Relaxed surfaces of PrIrGe2 (Immm)

Miller indices refer to the conventional cell with roughly a = 4.4 Å, b = 9.0 Å, c = 16.2 Å. A slab's termination, or an adsorbate's site, needn't be the most stable one. Unless it was free, the lattice is the bulk crystal's, which may come from another functional.

A (001) slab (16 Ge, 8 Ir and 8 Pr atoms), relaxed in RPBE:
32
Lattice="8.9094 0 0 0 9.1007 0 0 0 23.7914" pbc="T T F"
Pr 0.09 2.138 8.153
Pr 0.09 6.963 8.153
Ge 6.893 0 9.03
Ge 2.089 0 9.07
Ge 7.152 4.55 9.175
Ge 1.895 4.55 9.302
Ir 6.733 2.275 10.185
Ir 6.733 6.826 10.185
Ir 2.232 2.255 10.264
Ir 2.232 6.845 10.264
Ge 4.461 3.163 10.885
Ge 4.461 5.938 10.885
Pr 4.443 0 11.032
Ge 0.041 3.122 11.146
Ge 0.041 5.978 11.146
Pr 0.039 0 11.311
Pr 6.643 4.55 12.481
Ge 6.641 1.428 12.645
Ge 6.641 7.673 12.645
Pr 2.239 4.55 12.76
Ge 2.221 1.387 12.907
Ge 2.221 7.713 12.907
Ir 4.45 2.295 13.527
Ir 4.45 6.806 13.527
Ir 8.858 2.275 13.606
Ir 8.858 6.825 13.606
Ge 4.787 0 14.489
Ge 8.439 0 14.617
Ge 4.593 4.55 14.722
Ge 8.698 4.55 14.762
Pr 6.592 2.413 15.638
Pr 6.592 6.688 15.638

A (001) slab with C added as an adsorbate (1 C, 16 Ge, 8 Ir and 8 Pr atoms), relaxed in RPBE with the first 18 atoms held:
33
Lattice="8.9094 0 0 0 9.1007 0 0 0 23.7914" pbc="T T F"
Pr 0.09 2.138 6.903
Pr 0.09 6.963 6.903
Ge 2.089 0 7.82
Ge 6.893 0 7.78
Ge 7.152 4.55 7.925
Ge 1.895 4.55 8.052
Ir 6.733 2.275 8.935
Ir 6.733 6.826 8.935
Ir 2.232 2.255 9.014
Ir 2.232 6.845 9.014
Ge 4.461 3.163 9.635
Ge 4.461 5.938 9.635
Pr 4.443 0 9.782
Ge 0.041 3.122 9.896
Ge 0.041 5.978 9.896
Pr 0.039 0 10.061
Pr 6.643 4.55 11.231
Pr 2.239 4.55 11.51
Ge 6.634 1.431 11.377
Ge 6.634 7.67 11.377
Ge 2.23 1.397 11.626
Ge 2.23 7.703 11.626
Ir 4.459 2.283 12.312
Ir 4.459 6.818 12.312
Ir 8.852 2.24 12.382
Ir 8.852 6.86 12.382
Ge 4.554 0 13.227
Ge 8.71 0 13.395
Ge 4.695 4.55 13.472
Ge 8.578 4.55 13.53
C 6.618 4.55 14.259
Pr 6.61 2.205 14.449
Pr 6.61 6.896 14.449

A (001) slab with C added as an adsorbate (1 C, 16 Ge, 8 Ir and 8 Pr atoms), relaxed in RPBE with the first 18 atoms held:
33
Lattice="8.9094 0 0 0 9.1007 0 0 0 23.7914" pbc="T T F"
Pr 0.09 2.138 6.903
Pr 0.09 6.963 6.903
Ge 2.089 0 7.82
Ge 6.893 0 7.78
Ge 7.152 4.55 7.925
Ge 1.895 4.55 8.052
Ir 6.733 2.275 8.935
Ir 6.733 6.826 8.935
Ir 2.232 2.255 9.014
Ir 2.232 6.845 9.014
Ge 4.461 3.163 9.635
Ge 4.461 5.938 9.635
Pr 4.443 0 9.782
Ge 0.041 3.122 9.896
Ge 0.041 5.978 9.896
Pr 0.039 0 10.061
Pr 6.643 4.55 11.231
Pr 2.239 4.55 11.51
Ge 6.637 1.468 11.374
Ge 6.637 7.633 11.374
Ge 2.24 1.402 11.665
Ge 2.24 7.698 11.665
Ir 4.471 2.3 12.357
Ir 8.855 2.286 12.395
Ir 4.471 6.801 12.357
Ir 8.855 6.814 12.395
Ge 4.892 0 13.317
Ge 8.394 0 13.402
Ge 4.549 4.55 13.443
Ge 8.769 4.55 13.486
C 6.621 0 14.483
Pr 6.621 2.392 14.525
Pr 6.621 6.709 14.525
